Relaxed structures from a DFT study of an O vacancy holding one H in amorphous InGaZnO4 of low density (5.53 g/cm³)

They can include metastable forms and reference structures, such as a clean host or a free molecule. Learned potentials proposed many of the starting structures, and made any amorphous part.

A periodic cell (Ga24HIn24O95Zn24, charge +1), relaxed in r2SCAN:
168
Lattice="13.1285 0 0 0 13.1285 0 0 0 13.1285" pbc="T T T"
O 2.849 2.33 0.119
Zn 6.176 3.608 0.144
O 7.706 0.153 0.2
O 1.293 7.557 0.199
Zn 1.414 0.864 0.338
Zn 13.085 10.754 0.303
O 11.16 11.561 0.343
O 0.449 4.187 0.62
In 5.586 9.97 0.552
O 2.989 5.379 0.736
In 10.027 6.516 0.727
O 6.018 8.016 0.725
Ga 6.004 0.443 0.751
Zn 9.75 9.989 0.79
O 3.473 9.738 0.934
O 12.775 1.018 0.996
O 10.801 8.495 0.961
O 5.13 11.959 1.02
Zn 9.352 2.867 1.232
O 5.873 5.213 1.188
Zn 0.359 6.023 1.214
O 7.928 10.581 1.184
O 10.595 4.48 1.335
Ga 2.062 8.648 1.431
In 3.12 11.695 1.549
Zn 3.857 1.985 1.892
O 0.552 9.787 1.924
O 2.563 0.504 2.059
Ga 4.221 5.159 2.083
O 8.763 6.691 2.313
Zn 12.107 8.54 2.292
O 5.683 1.276 2.364
In 6.683 6.978 2.433
Zn 12.721 1.299 2.842
O 12.939 6.832 2.816
O 3.831 3.573 2.943
O 9.744 2.468 3.035
O 4.665 6.533 3.24
O 2.419 8.268 3.185
In 7.644 10.817 3.249
Zn 11.033 4.008 3.311
O 6.985 8.876 3.475
O 12.704 3.02 3.552
H 0.098 13.052 3.663
Zn 1.816 0.143 3.838
Zn 1.438 9.893 3.817
O 2.738 11.372 3.774
O 5.751 11.643 3.797
Ga 5.971 0.381 3.943
O 11.045 8.155 4.133
In 9.361 6.801 4.284
Ga 3.657 7.606 4.326
O 7.763 0.337 4.36
O 7.234 6.296 4.425
Ga 8.88 1.839 4.479
O 9.257 10.954 4.505
Ga 12.704 7.325 4.558
Ga 4.324 10.884 4.746
O 10.546 5.175 4.81
O 4.673 1.076 5.025
O 1.904 1.672 4.962
Ga 0.641 3.041 5.042
In 3.663 3.01 4.964
O 0.46 8.877 5.03
O 4.572 9.073 5.055
Ga 6.981 4.761 5.284
Zn 10.221 9.495 5.288
O 7.923 3.124 5.422
O 1.98 4.285 5.375
In 6.681 8.594 5.495
O 10.014 0.982 5.694
O 5.247 4.327 5.665
Zn 9.021 12.437 5.681
O 8.769 8.132 5.911
O 13.059 6.232 5.986
O 3.12 6.862 5.979
O 12.551 3.212 6.399
Ga 1.675 5.753 6.392
O 4.364 11.701 6.375
O 6.989 10.477 6.597
In 11.421 4.998 6.748
Zn 0.24 9.555 6.749
Ga 4.279 0.509 6.766
O 11.376 9.909 6.788
In 11.452 1.601 7.025
O 7.74 5.177 6.958
O 12.658 12.902 7.081
O 3.984 2.483 7.179
O 1.651 10.778 7.153
Ga 8.279 3.437 7.299
O 6.261 7.704 7.348
Ga 1.266 12.513 7.312
Ga 5.25 3.809 7.436
O 10.049 3.356 7.641
In 8.306 6.995 7.75
In 4.352 7.091 7.718
Ga 5.731 11.416 7.692
Zn 11.296 11.671 7.748
O 9.309 11.953 7.676
O 2.686 0.32 7.798
O 10.547 6.698 7.797
Ga 8.316 10.343 7.89
O 5.673 0.151 7.955
O 6.718 2.96 8.143
O 1.632 5.732 8.266
O 4.607 5.162 8.491
In 11.141 8.649 8.488
O 0.176 8.641 8.566
Zn 2.915 10.269 8.579
Zn 2.813 2.105 8.688
O 3.01 8.28 8.745
O 9.001 8.871 8.737
O 11.939 4.806 8.941
O 1.039 2.542 8.965
O 11.384 1.245 9.073
Ga 1.434 7.391 9.084
O 4.718 10.687 9.119
O 7.201 11.056 9.185
Zn 6.03 1.601 9.298
O 11.566 10.632 9.393
Zn 8.389 12.662 9.387
Ga 10.664 5.974 9.692
O 8.75 6.125 9.676
In 10.7 3.08 9.764
In 0.708 4.421 9.807
Zn 0.256 10.093 10.012
O 1.794 11.169 9.997
O 4.266 2.46 10.138
Zn 5.994 9.542 10.058
O 8.689 2.768 10.235
In 0.018 1.227 10.278
O 6.949 0.417 10.473
In 4.314 4.667 10.492
O 11.052 7.641 10.486
Zn 5.493 12.147 10.521
O 0.812 6.837 10.742
O 6.73 7.973 10.673
In 8.791 8.032 10.921
O 12.549 3.089 11.088
O 9.355 12.566 11.094
O 2.3 4.459 11.238
O 10.426 4.727 11.188
In 8.293 4.632 11.27
O 4.16 6.62 11.283
In 10.973 11.152 11.293
O 1.798 0.899 11.36
Ga 2.268 12.209 11.389
O 6.176 4.698 11.492
O 4.02 12.83 11.512
O 12.311 12.853 11.481
Ga 3.799 1.559 11.739
In 8.469 1.423 11.822
Ga 12.582 7.686 11.816
O 12.707 9.571 11.813
O 6.13 10.668 11.766
O 9.319 9.861 11.86
Zn 2.492 6.664 12.122
In 6.036 6.723 12.259
In 7.964 11.476 12.298
O 8.425 6.524 12.432
O 5.359 1.857 12.833
In 11.746 3.989 12.779
O 10.363 1.762 12.891
O 11.972 6.326 12.907
O 8.057 3.232 12.996
Ga 11.479 0.303 13.064
Ga 2.099 3.99 13.054
O 1.617 11.861 13.117

A periodic cell (Ga24HIn24O95Zn24, charge +1), relaxed in HSE06:
168
Lattice="13.1285 0 0 0 13.1285 0 0 0 13.1285" pbc="T T T"
O 2.809 2.331 0.099
O 7.677 0.14 0.167
Zn 6.201 3.612 0.151
O 1.334 7.552 0.214
Zn 1.408 0.846 0.345
Zn 13.097 10.742 0.293
O 11.164 11.537 0.331
In 5.576 9.956 0.535
O 0.458 4.231 0.602
O 3.021 5.358 0.729
In 10.008 6.531 0.741
O 6.031 8.015 0.725
Ga 6 0.425 0.766
Zn 9.773 10.006 0.779
O 3.481 9.739 0.935
O 12.769 0.96 1.014
O 10.771 8.486 1.004
O 5.134 11.935 1.025
Zn 9.394 2.853 1.206
O 5.889 5.209 1.211
Zn 0.389 6.057 1.221
O 7.937 10.581 1.187
O 10.601 4.495 1.301
Ga 2.079 8.651 1.439
In 3.131 11.69 1.544
Zn 3.878 1.986 1.862
O 0.559 9.778 1.919
O 2.586 0.494 2.04
Ga 4.234 5.147 2.089
O 8.756 6.687 2.326
Zn 12.108 8.536 2.297
O 5.694 1.246 2.379
In 6.681 6.967 2.439
Zn 12.699 1.294 2.849
O 12.942 6.836 2.828
O 3.849 3.56 2.943
O 9.731 2.498 3.04
O 4.663 6.529 3.239
O 2.433 8.273 3.19
In 7.639 10.775 3.238
Zn 11.034 4.015 3.306
O 6.977 8.855 3.491
O 12.703 3.017 3.557
H 0.112 13.045 3.683
Zn 1.843 0.15 3.821
Zn 1.44 9.889 3.808
O 2.758 11.364 3.762
O 5.784 11.641 3.816
Ga 5.986 0.38 3.963
O 11.034 8.142 4.144
In 9.353 6.793 4.288
Ga 3.666 7.605 4.326
O 7.766 0.378 4.399
O 7.239 6.273 4.418
Ga 8.893 1.862 4.492
O 9.237 10.953 4.495
Ga 12.696 7.329 4.564
Ga 4.339 10.883 4.739
O 10.555 5.189 4.813
O 1.912 1.683 4.942
O 4.681 1.076 5.035
Ga 0.646 3.043 5.036
In 3.667 3.004 4.959
O 0.445 8.886 5.023
O 4.58 9.072 5.048
Ga 6.976 4.759 5.295
Zn 10.208 9.493 5.278
O 7.941 3.143 5.436
O 1.987 4.277 5.38
In 6.678 8.592 5.506
O 10.04 0.994 5.688
O 5.25 4.307 5.67
Zn 9.022 12.454 5.662
O 8.755 8.12 5.907
O 13.063 6.227 5.977
O 3.125 6.854 5.976
O 12.553 3.211 6.394
Ga 1.677 5.749 6.383
O 4.364 11.699 6.366
O 6.971 10.457 6.616
In 11.428 4.998 6.742
Zn 0.231 9.556 6.745
Ga 4.272 0.505 6.765
O 11.363 9.903 6.788
In 11.459 1.61 7.029
O 7.729 5.186 6.967
O 12.646 12.905 7.09
O 3.987 2.479 7.188
O 1.632 10.781 7.177
Ga 8.281 3.455 7.306
O 6.248 7.684 7.338
Ga 1.249 12.51 7.315
Ga 5.245 3.806 7.44
O 10.049 3.371 7.645
In 8.301 6.999 7.747
In 4.348 7.077 7.712
Ga 5.714 11.408 7.691
Zn 11.281 11.663 7.744
O 9.295 11.95 7.665
O 2.667 0.326 7.77
O 10.546 6.698 7.79
Ga 8.306 10.348 7.892
O 5.649 0.139 7.967
O 6.719 2.967 8.141
O 1.616 5.732 8.257
O 4.598 5.158 8.495
In 11.13 8.652 8.477
O 0.161 8.634 8.559
Zn 2.909 10.252 8.596
Zn 2.813 2.093 8.693
O 3.004 8.257 8.729
O 8.996 8.871 8.723
O 11.945 4.815 8.937
O 1.046 2.538 9.001
O 11.405 1.285 9.072
Ga 1.422 7.389 9.07
O 4.718 10.678 9.117
O 7.194 11.057 9.185
Zn 6.018 1.608 9.287
O 11.555 10.628 9.394
Zn 8.372 12.66 9.387
Ga 10.654 5.983 9.665
O 8.744 6.136 9.67
In 10.704 3.1 9.758
In 0.713 4.416 9.788
Zn 0.244 10.091 10.008
O 1.803 11.136 10.025
Zn 6.005 9.552 10.069
O 4.261 2.474 10.163
In 0.002 1.251 10.313
O 8.713 2.776 10.253
O 6.946 0.438 10.464
In 4.325 4.679 10.498
O 11.045 7.644 10.463
Zn 5.496 12.156 10.521
O 0.814 6.865 10.738
O 6.744 7.988 10.697
In 8.796 8.027 10.92
O 12.538 3.118 11.098
O 9.335 12.543 11.088
O 2.299 4.49 11.226
O 10.426 4.75 11.164
In 8.301 4.632 11.275
O 4.182 6.619 11.29
In 10.96 11.156 11.283
O 1.779 0.877 11.355
Ga 2.272 12.203 11.39
O 6.186 4.713 11.499
O 4.015 12.844 11.504
O 12.283 12.858 11.476
In 8.472 1.412 11.817
Ga 3.792 1.564 11.752
Ga 12.563 7.693 11.778
O 12.694 9.565 11.808
O 6.131 10.678 11.772
O 9.32 9.855 11.853
Zn 2.501 6.667 12.107
In 6.047 6.73 12.258
In 7.965 11.462 12.306
O 8.444 6.523 12.425
In 11.775 4.115 12.745
O 10.318 1.687 12.916
O 5.312 1.863 12.903
O 11.964 6.366 12.905
O 8.066 3.224 12.98
Ga 2.102 4.003 13.04
Ga 11.469 0.279 13.074
O 1.634 11.846 13.116

A periodic cell (Ga24HIn24O95Zn24, charge +1), relaxed in r2SCAN:
168
Lattice="13.1285 0 0 0 13.1285 0 0 0 13.1285" pbc="T T T"
O 2.806 2.274 0.044
Zn 6.169 3.614 0.093
O 7.691 0.195 0.198
Zn 1.437 0.746 0.175
O 1.288 7.548 0.25
Zn 13.113 10.753 0.295
O 11.205 11.566 0.385
In 5.644 10.004 0.594
Ga 5.969 0.478 0.676
O 0.39 4.006 0.652
In 10.035 6.478 0.749
O 6.059 8.045 0.733
O 2.819 5.323 0.789
Zn 9.768 9.966 0.811
O 12.889 0.968 1.027
O 10.81 8.452 0.953
O 3.513 9.715 0.961
O 5.12 11.986 0.964
O 5.798 5.229 1.115
Zn 9.328 2.878 1.247
Zn 0.371 5.975 1.234
O 7.977 10.636 1.227
O 10.618 4.447 1.302
Ga 2.081 8.646 1.453
In 3.123 11.669 1.517
Zn 3.796 2.006 1.811
O 0.586 9.817 1.932
O 2.582 0.46 2.043
Zn 12.996 2.528 1.976
Ga 4.172 5.152 2.043
O 5.597 1.305 2.287
O 8.737 6.608 2.336
Zn 12.138 8.559 2.268
In 6.674 7.053 2.45
O 12.928 6.842 2.812
O 3.779 3.568 2.922
O 9.624 2.532 3.08
O 4.641 6.519 3.198
O 2.423 8.279 3.21
In 7.716 10.954 3.302
Zn 10.845 4.09 3.381
O 12.698 3.455 3.497
O 7.13 8.963 3.484
O 5.686 11.568 3.695
Ga 5.816 0.307 3.804
Zn 1.447 9.905 3.844
O 2.783 11.352 3.796
Zn 2.469 0.204 3.99
O 7.621 0.271 4.132
O 11.051 8.248 4.116
In 9.331 6.937 4.285
Ga 3.653 7.572 4.327
Ga 8.576 1.859 4.375
O 7.139 6.48 4.472
Ga 12.685 7.358 4.553
O 9.309 11.084 4.603
O 1.775 1.733 4.783
O 10.424 5.269 4.842
Ga 4.352 10.803 4.754
O 4.398 0.898 4.866
In 3.565 3.049 4.953
Ga 0.525 3.062 5.01
O 0.462 8.89 5.048
O 4.624 9.003 5.048
O 7.641 3.229 5.219
Ga 6.829 4.913 5.263
Zn 10.312 9.61 5.331
O 1.893 4.255 5.447
In 6.745 8.624 5.497
O 5.101 4.449 5.682
Zn 8.97 12.502 5.818
O 8.834 8.199 5.949
O 9.318 1.258 5.975
O 13.009 6.236 5.966
O 3.078 6.848 5.969
O 12.355 3.137 6.28
Ga 1.616 5.761 6.401
O 4.476 11.649 6.357
H 11.65 12.985 6.381
O 7.094 10.486 6.617
Ga 4.349 0.44 6.749
In 11.369 5.001 6.726
Zn 0.333 9.591 6.781
O 11.487 10 6.831
In 11.185 1.554 6.907
O 7.711 5.187 6.893
O 3.996 2.401 7.053
Ga 8.244 3.385 7.058
O 1.91 10.61 7.147
O 6.283 7.705 7.345
Ga 5.225 3.752 7.398
O 9.975 3.46 7.577
In 4.411 6.964 7.633
In 8.327 6.979 7.739
Ga 5.833 11.411 7.691
O 5.868 0.157 7.804
O 10.569 6.731 7.799
Zn 11.468 11.806 7.846
O 9.39 11.944 7.759
Ga 8.401 10.35 7.941
O 2.975 0.206 8.003
O 6.732 2.935 8.023
Ga 1.665 12.123 8.115
O 1.573 5.69 8.264
O 4.579 5.078 8.483
In 11.173 8.675 8.48
Zn 3.14 9.939 8.507
O 0.019 12.671 8.48
O 0.232 8.63 8.588
Zn 2.835 2.044 8.654
O 1.052 2.498 8.844
O 3.108 8.056 8.814
O 9.022 8.845 8.768
O 11.929 4.794 8.901
O 11.173 1.254 8.974
Ga 1.437 7.332 9.109
O 4.81 10.641 9.095
Zn 6.151 1.577 9.216
O 7.265 11.063 9.227
Zn 8.489 12.69 9.401
O 11.529 10.559 9.458
In 10.649 3.095 9.672
In 0.685 4.299 9.74
Ga 10.68 5.991 9.659
O 8.763 6.135 9.666
O 1.928 11.085 9.893
In 13.076 1.06 10.014
Zn 0.259 10.107 10.009
O 4.289 2.469 10.067
Zn 6.093 9.535 10.073
O 8.661 2.776 10.248
O 6.995 0.422 10.449
In 4.305 4.648 10.493
O 11.082 7.625 10.506
Zn 5.593 12.128 10.526
O 6.755 7.949 10.714
O 0.844 6.856 10.789
In 8.824 8.029 10.937
O 12.523 2.995 10.999
O 10.418 4.73 11.132
O 1.81 0.841 11.209
O 2.256 4.42 11.207
In 8.285 4.644 11.236
O 9.387 12.592 11.154
In 10.997 11.161 11.335
Ga 2.346 12.181 11.297
O 4.149 6.553 11.376
O 4.078 12.816 11.449
O 6.185 4.703 11.458
O 12.308 12.873 11.506
Ga 3.795 1.541 11.634
In 8.507 1.44 11.833
Ga 12.587 7.676 11.827
O 12.765 9.562 11.829
O 6.186 10.662 11.791
O 9.339 9.861 11.898
Zn 2.453 6.672 12.125
In 6.043 6.707 12.29
In 8.006 11.497 12.339
O 8.456 6.506 12.442
In 11.686 3.978 12.65
O 5.33 1.884 12.756
O 12.023 6.264 12.912
O 10.409 1.79 12.958
O 8.057 3.246 12.996
Ga 2.058 3.935 12.988
O 1.676 11.816 13.02
Ga 11.526 0.322 13.095

A periodic cell (Ga24HIn24O95Zn24, charge +1), relaxed in HSE06:
168
Lattice="13.1285 0 0 0 13.1285 0 0 0 13.1285" pbc="T T T"
O 2.773 2.279 0.033
Zn 6.189 3.614 0.097
O 7.666 0.179 0.163
Zn 1.431 0.734 0.192
O 1.327 7.537 0.263
Zn 13.122 10.74 0.288
O 11.213 11.551 0.379
O 0.397 4.042 0.638
In 5.617 9.978 0.556
Ga 5.966 0.452 0.691
O 6.063 8.037 0.733
O 2.856 5.303 0.781
In 10.017 6.487 0.761
Zn 9.8 9.986 0.799
O 3.508 9.715 0.949
O 12.878 0.974 1.031
O 10.784 8.44 0.993
O 5.127 11.952 0.97
O 5.815 5.226 1.133
Zn 9.36 2.872 1.214
Zn 0.385 6.008 1.235
O 7.992 10.628 1.225
O 10.632 4.459 1.26
Ga 2.09 8.644 1.462
In 3.135 11.663 1.514
Zn 3.827 2.002 1.786
Zn 12.985 2.568 1.936
O 0.59 9.806 1.928
O 2.607 0.45 2.025
Ga 4.186 5.138 2.049
O 5.612 1.264 2.305
O 8.731 6.599 2.349
Zn 12.135 8.552 2.278
In 6.67 7.03 2.45
O 12.941 6.848 2.826
O 3.801 3.551 2.923
O 9.582 2.587 3.071
O 4.638 6.513 3.197
O 2.44 8.289 3.215
In 7.707 10.884 3.283
Zn 10.836 4.087 3.395
O 12.68 3.432 3.498
O 7.107 8.923 3.493
O 5.728 11.569 3.72
Ga 5.841 0.306 3.837
Zn 1.449 9.905 3.835
O 2.804 11.347 3.782
Zn 2.481 0.212 3.969
O 11.041 8.228 4.128
O 7.622 0.325 4.216
In 9.322 6.926 4.292
Ga 3.662 7.568 4.327
Ga 8.601 1.896 4.402
O 7.14 6.452 4.469
Ga 12.681 7.362 4.561
O 9.287 11.064 4.57
Ga 4.368 10.802 4.745
O 1.776 1.736 4.771
O 4.398 0.89 4.872
In 3.56 3.039 4.947
O 10.429 5.279 4.855
Ga 0.526 3.063 4.997
O 0.445 8.905 5.039
O 4.628 9.002 5.04
O 7.684 3.248 5.28
Ga 6.83 4.905 5.282
Zn 10.306 9.606 5.32
O 1.896 4.25 5.436
In 6.734 8.606 5.503
O 5.109 4.413 5.677
Zn 8.978 12.515 5.767
O 9.441 1.243 5.913
O 8.815 8.186 5.944
O 13.016 6.233 5.961
O 3.088 6.831 5.966
O 12.37 3.148 6.282
O 4.471 11.644 6.349
Ga 1.619 5.752 6.392
H 11.727 12.992 6.395
O 7.071 10.459 6.622
Ga 4.335 0.43 6.746
In 11.376 5.005 6.728
Zn 0.323 9.595 6.776
O 11.471 9.998 6.833
In 11.232 1.557 6.911
O 7.678 5.218 6.924
O 3.99 2.397 7.055
Ga 8.24 3.445 7.115
O 1.891 10.614 7.173
O 6.263 7.694 7.342
Ga 5.21 3.747 7.399
O 9.975 3.481 7.591
In 4.401 6.956 7.637
In 8.319 6.999 7.745
Ga 5.819 11.402 7.685
O 9.371 11.947 7.732
O 5.842 0.147 7.809
O 10.564 6.736 7.795
Zn 11.458 11.805 7.849
Ga 8.393 10.356 7.925
O 2.953 0.204 7.985
O 6.72 2.954 8.042
Ga 1.652 12.123 8.135
O 1.556 5.689 8.255
O 4.561 5.073 8.482
In 11.159 8.682 8.474
Zn 3.129 9.934 8.529
O 0.013 12.652 8.534
O 0.213 8.628 8.583
Zn 2.836 2.031 8.661
O 3.092 8.044 8.795
O 9.015 8.853 8.755
O 1.054 2.486 8.874
O 11.934 4.808 8.9
O 11.203 1.291 8.969
Ga 1.42 7.332 9.091
O 4.809 10.637 9.094
Zn 6.133 1.576 9.206
O 7.256 11.061 9.211
Zn 8.468 12.678 9.393
O 11.51 10.552 9.464
Ga 10.668 6 9.636
In 10.659 3.11 9.672
In 0.687 4.29 9.723
O 8.755 6.148 9.664
O 1.93 11.08 9.909
In 13.07 1.063 10.037
Zn 0.247 10.113 10.001
O 4.275 2.48 10.096
Zn 6.107 9.543 10.072
O 8.688 2.779 10.261
O 6.987 0.433 10.439
In 4.312 4.658 10.494
O 11.072 7.628 10.488
Zn 5.588 12.134 10.526
O 6.768 7.965 10.742
O 0.85 6.892 10.784
In 8.829 8.025 10.941
O 12.517 3.026 11.009
O 10.414 4.749 11.108
O 9.363 12.568 11.142
O 1.796 0.825 11.215
O 2.251 4.449 11.196
In 8.29 4.64 11.236
In 10.985 11.174 11.327
Ga 2.345 12.179 11.306
O 4.168 6.552 11.374
O 6.191 4.712 11.46
O 4.071 12.825 11.452
O 12.283 12.879 11.512
Ga 3.784 1.544 11.654
In 8.511 1.425 11.824
Ga 12.573 7.686 11.79
O 12.758 9.56 11.823
O 6.189 10.669 11.788
O 9.346 9.857 11.893
Zn 2.46 6.681 12.102
In 6.051 6.707 12.287
In 8.007 11.48 12.348
O 8.472 6.503 12.436
In 11.719 4.089 12.616
O 5.284 1.883 12.825
O 12.021 6.302 12.903
O 10.361 1.721 12.975
O 8.061 3.237 12.971
Ga 2.064 3.949 12.975
O 1.685 11.809 13.026
Ga 11.519 0.31 13.112

A periodic cell (Ga24HIn24O95Zn24, charge +1), relaxed in r2SCAN:
168
Lattice="13.1285 0 0 0 13.1285 0 0 0 13.1285" pbc="T T T"
Ga 11.506 0.288 0.018
O 1.66 11.827 0.045
Zn 6.164 3.561 0.11
O 7.662 0.143 0.177
O 2.823 2.188 0.209
O 1.279 7.503 0.235
Zn 13.12 10.69 0.333
Zn 1.444 0.693 0.398
O 11.207 11.536 0.389
In 5.576 9.937 0.509
Ga 5.944 0.429 0.683
O 0.416 3.99 0.718
In 10.027 6.483 0.761
O 6.051 7.996 0.756
Zn 9.803 9.972 0.793
O 2.827 5.303 0.856
O 3.481 9.664 0.883
O 10.802 8.437 0.988
O 5.108 11.926 0.993
O 12.832 0.963 1.104
O 5.811 5.18 1.132
Zn 9.344 2.854 1.243
O 7.985 10.574 1.185
O 10.62 4.446 1.318
Zn 0.436 5.954 1.282
Ga 2.095 8.592 1.448
In 3.142 11.614 1.611
Zn 12.934 2.543 2.012
O 0.584 9.723 1.955
Zn 3.739 1.843 2.053
Ga 4.2 5.11 2.079
O 2.441 0.37 2.294
O 5.611 1.232 2.314
Zn 12.134 8.503 2.304
O 8.756 6.535 2.36
In 6.694 6.967 2.466
O 12.862 6.747 2.836
O 3.789 3.532 2.956
O 9.648 2.623 3.092
O 2.413 8.1 3.184
In 7.73 10.811 3.244
O 4.7 6.448 3.252
Zn 10.86 4.165 3.382
O 12.734 3.524 3.519
O 7.175 8.841 3.501
O 2.926 11.064 3.671
O 5.837 11.617 3.769
Ga 5.971 0.366 3.899
Zn 1.488 9.773 3.87
O 11.071 8.201 4.138
Zn 1.796 12.948 4.072
O 7.751 0.375 4.342
In 9.344 6.922 4.304
Ga 3.693 7.533 4.337
Ga 8.836 1.883 4.511
O 7.223 6.381 4.513
O 9.319 10.994 4.523
Ga 12.688 7.277 4.579
Ga 4.454 10.772 4.699
O 4.639 1.087 4.95
O 1.819 1.862 4.904
O 10.471 5.282 4.902
In 3.755 3.128 4.995
Ga 0.593 3.325 5.016
O 4.691 8.967 5.006
O 0.516 8.769 5.092
Zn 10.282 9.549 5.325
O 2.047 4.386 5.407
Ga 7.029 4.826 5.355
O 7.892 3.163 5.471
In 6.749 8.566 5.521
O 5.282 4.431 5.722
Zn 9.058 12.465 5.698
O 9.932 1.052 5.756
H 1.925 1.493 5.824
O 13.058 6.168 5.996
O 3.156 6.905 6.032
O 8.825 8.18 5.987
O 4.406 11.625 6.313
O 12.521 3.233 6.369
Ga 1.198 12.381 6.406
Ga 1.698 5.831 6.452
O 7.021 10.478 6.592
Ga 4.231 0.424 6.652
In 11.39 5.004 6.8
Zn 0.283 9.495 6.803
O 11.418 9.867 6.837
O 12.586 12.877 6.947
In 11.503 1.55 6.996
O 7.756 5.188 7.043
O 4.016 2.535 7.129
O 2.443 0.487 7.187
Ga 8.287 3.429 7.347
O 1.559 10.801 7.284
O 6.303 7.739 7.415
Ga 5.279 3.841 7.481
O 10.062 3.362 7.659
Ga 5.735 11.389 7.678
O 9.346 11.933 7.695
In 8.328 7.015 7.807
In 4.396 7.116 7.771
Zn 11.371 11.66 7.756
O 10.558 6.708 7.855
Ga 8.336 10.341 7.9
O 5.519 0.124 7.963
O 6.721 2.944 8.177
O 1.656 5.73 8.314
Zn 2.751 2.03 8.488
O 4.629 5.181 8.541
O 0.178 8.585 8.627
In 11.152 8.659 8.552
Zn 2.893 10.302 8.571
O 3.033 8.274 8.79
O 9.011 8.887 8.801
O 1.062 2.536 9
O 11.96 4.801 8.969
O 11.441 1.233 9.067
O 4.726 10.641 9.086
Ga 1.472 7.386 9.151
O 7.193 11.069 9.173
Zn 5.962 1.565 9.278
O 11.605 10.639 9.43
Zn 8.435 12.655 9.382
In 10.735 3.056 9.742
Ga 10.678 5.98 9.713
O 8.758 6.137 9.721
In 0.73 4.409 9.829
Zn 5.986 9.504 10.041
Zn 0.284 10.089 10.018
O 4.211 2.422 10.094
O 8.737 2.75 10.246
O 1.934 10.918 10.202
In 0.055 1.187 10.283
O 6.982 0.422 10.417
In 4.307 4.602 10.511
O 11.071 7.621 10.548
Zn 5.554 12.12 10.485
O 6.719 7.959 10.729
O 0.829 6.774 10.786
In 8.789 8.023 10.97
O 12.575 3.07 11.11
O 9.373 12.552 11.112
O 10.42 4.719 11.17
O 2.291 4.382 11.322
In 8.292 4.609 11.262
In 11.01 11.16 11.325
O 1.841 0.811 11.352
O 4.145 6.528 11.365
Ga 2.35 12.12 11.437
O 6.189 4.668 11.472
O 4.082 12.786 11.502
O 12.334 12.867 11.55
Ga 3.767 1.506 11.698
In 8.483 1.4 11.821
O 6.165 10.642 11.751
Ga 12.607 7.66 11.859
O 12.717 9.541 11.854
O 9.357 9.851 11.88
Zn 2.464 6.595 12.155
In 6.036 6.675 12.296
In 7.988 11.456 12.316
O 8.436 6.492 12.466
O 5.345 1.844 12.745
In 11.721 4.068 12.704
O 12.03 6.262 12.947
O 10.364 1.716 12.973
O 8.058 3.21 12.992
Ga 2.103 3.861 13.101
